Relaxed surfaces of GeS3Si (P-1)

Miller indices refer to the conventional cell with roughly a = 5.6 Å, b = 5.6 Å, c = 30.6 Å, alpha = 94.8°, beta = 86.7°, gamma = 89.5°. A slab's termination, or an adsorbate's site, needn't be the most stable one. Unless it was free, the lattice is the bulk crystal's, which may come from another functional.

A (001) slab (8 Ge, 24 S and 8 Si atoms), relaxed in r2SCAN+rVV10 with the first 28 atoms held:
40
Lattice="5.5746 0 0 0.0048 5.5798 0 0 0 41.8386" pbc="T T F"
S 0.519 0.844 11.646
S 3.758 3.622 11.643
Si 4.927 5.023 12.749
Si 4.925 2.233 12.77
S 3.747 0.828 13.87
S 0.525 3.638 13.873
S 3.506 3.411 16.349
S 0.745 1.059 16.365
Si 2.127 2.24 17.483
Si 4.91 2.24 17.455
S 3.528 1.095 18.611
S 0.722 3.411 18.582
Ge 1.869 4.981 21.6
Ge 4.667 2.503 21.66
S 2.22 2.58 21.87
S 5.012 4.914 21.863
S 2.221 5.355 23.939
S 5.005 2.138 24.007
Ge 1.86 2.164 24.209
Ge 4.656 5.308 24.233
Ge 1.122 1.182 27.028
Ge 3.905 3.618 27.005
S 3.552 1.209 27.231
S 0.766 3.571 27.298
S 0.762 0.767 29.368
S 3.549 4.012 29.374
Ge 3.89 0.843 29.578
Ge 1.118 3.946 29.637
S 0.995 0.838 6.864
S 3.281 3.625 6.863
Si 2.138 2.232 8.007
Si 2.141 5.021 8.007
S 3.299 0.835 9.136
S 0.978 3.628 9.137
S 5.034 2.257 32.657
S 2.255 5.537 32.692
Si 0.853 1.124 33.814
Si 3.644 1.123 33.82
S 2.247 2.275 34.95
S 5.042 5.57 34.973

A (001) slab (8 Ge, 24 S and 8 Si atoms), relaxed in r2SCAN+rVV10:
40
Lattice="5.5746 0 0 0.0048 5.5798 0 0 0 41.8509" pbc="T T F"
S 0.463 0.812 6.826
S 3.755 3.59 6.825
Si 4.896 2.201 7.977
Si 4.899 4.991 7.957
S 3.729 0.797 9.093
S 0.489 3.605 9.093
S 0.725 1.03 11.638
S 3.487 3.375 11.617
Si 4.891 2.21 12.733
Si 2.108 2.21 12.76
S 3.509 1.069 13.896
S 0.704 3.382 13.862
Ge 1.858 4.947 16.924
Ge 4.658 2.481 16.967
S 4.998 4.899 17.138
S 2.21 2.539 17.152
S 4.992 2.119 19.327
S 2.205 5.313 19.275
Ge 1.843 2.129 19.506
Ge 4.64 5.281 19.519
Ge 1.139 1.218 22.345
Ge 3.921 3.645 22.332
S 3.565 1.227 22.523
S 0.782 3.613 22.576
S 0.772 0.807 24.699
S 3.564 4.027 24.713
Ge 3.899 0.865 24.884
Ge 1.129 3.979 24.927
S 5.047 2.277 27.955
S 2.283 5.545 27.989
Si 0.874 1.137 29.091
Si 3.665 1.136 29.118
S 2.257 2.316 30.213
S 5.074 5.551 30.233
S 4.827 2.55 32.758
S 2.498 5.321 32.758
Si 3.66 1.146 33.874
Si 3.663 3.936 33.894
S 2.519 2.535 35.025
S 4.807 5.336 35.026

A (001) slab (16 Ge, 48 S and 16 Si atoms), relaxed in r2SCAN+rVV10 with the first 44 atoms held:
80
Lattice="5.5746 0 0 0.0048 5.5798 0 0 0 72.2533" pbc="T T F"
Ge 1.869 4.981 21.6
Ge 4.667 2.503 21.66
S 2.22 2.58 21.87
S 5.012 4.914 21.863
S 2.221 5.355 23.939
S 5.005 2.138 24.007
Ge 1.86 2.164 24.209
Ge 4.656 5.308 24.233
Ge 1.122 1.182 27.028
Ge 3.905 3.618 27.005
S 3.552 1.209 27.231
S 0.766 3.571 27.298
S 0.762 0.767 29.368
S 3.549 4.012 29.374
Ge 3.89 0.843 29.578
Ge 1.118 3.946 29.637
S 5.028 2.251 32.626
S 2.265 5.515 32.655
Si 0.855 1.106 33.754
Si 3.646 1.106 33.782
S 2.237 2.287 34.873
S 5.056 5.515 34.889
S 4.809 2.518 37.368
S 2.462 5.288 37.365
Si 3.632 1.113 38.467
Si 3.634 3.903 38.488
S 2.463 2.502 39.591
S 4.803 5.304 39.594
S 5.247 2.505 42.058
S 2.013 5.307 42.061
Si 0.839 1.116 43.185
Si 0.841 3.906 43.164
S 2.013 2.521 44.287
S 5.241 5.291 44.284
S 4.994 2.294 46.763
S 2.238 5.522 46.779
Si 0.824 1.123 47.87
Si 3.616 1.123 47.898
S 2.211 2.294 48.997
S 5.022 5.558 49.026
Ge 3.358 3.864 52.015
Ge 0.581 1.387 52.074
S 3.708 1.463 52.284
S 0.926 3.797 52.278
S 0.977 0.82 6.801
S 3.262 3.607 6.802
Si 2.119 2.214 7.946
Si 2.122 5.004 7.946
S 3.278 0.817 9.077
S 0.959 3.61 9.076
S 0.497 0.82 11.587
S 3.741 3.597 11.589
Si 4.907 2.209 12.719
Si 4.91 4.999 12.698
S 3.734 0.804 13.827
S 0.507 3.613 13.825
S 0.733 1.037 16.348
S 3.496 3.387 16.326
Si 4.9 2.22 17.44
Si 2.117 2.219 17.467
S 3.518 1.079 18.603
S 0.713 3.393 18.567
S 0.918 1.021 54.435
S 3.709 4.235 54.37
Ge 3.34 1.042 54.632
Ge 0.562 4.192 54.654
Ge 5.416 2.538 57.446
Ge 2.635 0.111 57.461
S 5.06 0.122 57.641
S 2.276 2.506 57.692
S 5.058 2.922 59.828
S 2.274 5.28 59.815
Ge 2.624 2.872 60.044
Ge 5.4 5.338 60.001
S 0.975 1.16 63.079
S 3.77 4.443 63.117
Si 2.368 0.029 64.238
Si 5.16 0.029 64.244
S 3.762 1.181 65.374
S 0.983 4.477 65.4

A (001) slab (16 Ge, 48 S and 16 Si atoms), relaxed in r2SCAN+rVV10 with the first 40 atoms held:
80
Lattice="5.5746 0 0 0.0048 5.5798 0 0 0 72.2655" pbc="T T F"
Ge 1.122 1.182 22.335
Ge 3.905 3.618 22.312
S 3.552 1.209 22.537
S 0.766 3.571 22.605
S 0.762 0.767 24.674
S 3.549 4.012 24.681
Ge 3.89 0.843 24.885
Ge 1.118 3.946 24.944
S 5.028 2.251 27.933
S 2.265 5.515 27.962
Si 0.855 1.106 29.061
Si 3.646 1.106 29.089
S 2.237 2.287 30.179
S 5.056 5.515 30.195
S 4.809 2.518 32.674
S 2.462 5.288 32.671
Si 3.632 1.113 33.774
Si 3.634 3.903 33.795
S 2.463 2.502 34.898
S 4.803 5.304 34.901
S 5.247 2.505 37.365
S 2.013 5.307 37.368
Si 0.839 1.116 38.491
Si 0.841 3.906 38.471
S 2.013 2.521 39.594
S 5.241 5.291 39.591
S 4.994 2.294 42.07
S 2.238 5.522 42.086
Si 0.824 1.123 43.177
Si 3.616 1.123 43.205
S 2.211 2.294 44.303
S 5.022 5.558 44.332
Ge 3.358 3.864 47.322
Ge 0.581 1.387 47.381
S 3.708 1.463 47.591
S 0.926 3.797 47.585
S 0.919 1.021 49.728
S 3.71 4.238 49.66
Ge 3.348 1.047 49.93
Ge 0.57 4.192 49.954
S 0.463 0.812 6.826
S 3.755 3.59 6.825
Si 4.896 2.201 7.977
Si 4.899 4.991 7.957
S 3.729 0.797 9.093
S 0.489 3.605 9.093
S 0.725 1.03 11.638
S 3.487 3.375 11.617
Si 4.891 2.21 12.733
Si 2.108 2.21 12.76
S 3.509 1.069 13.896
S 0.704 3.382 13.862
Ge 1.858 4.947 16.924
Ge 4.658 2.481 16.967
S 4.998 4.899 17.138
S 2.21 2.539 17.152
S 4.992 2.119 19.327
S 2.205 5.313 19.275
Ge 1.843 2.129 19.506
Ge 4.64 5.281 19.519
Ge 5.409 2.529 52.747
Ge 2.628 0.101 52.76
S 5.053 0.111 52.938
S 2.27 2.496 52.991
S 5.052 2.91 55.128
S 2.266 5.27 55.114
Ge 2.617 2.862 55.341
Ge 5.392 5.329 55.298
S 0.961 1.161 58.369
S 3.771 4.428 58.404
Si 2.362 0.02 59.506
Si 5.154 0.019 59.532
S 3.746 1.2 60.628
S 0.988 4.434 60.648
S 0.741 1.433 63.173
S 3.986 4.205 63.173
Si 5.149 0.029 64.289
Si 5.151 2.819 64.308
S 4.007 1.418 65.44
S 0.721 4.22 65.44
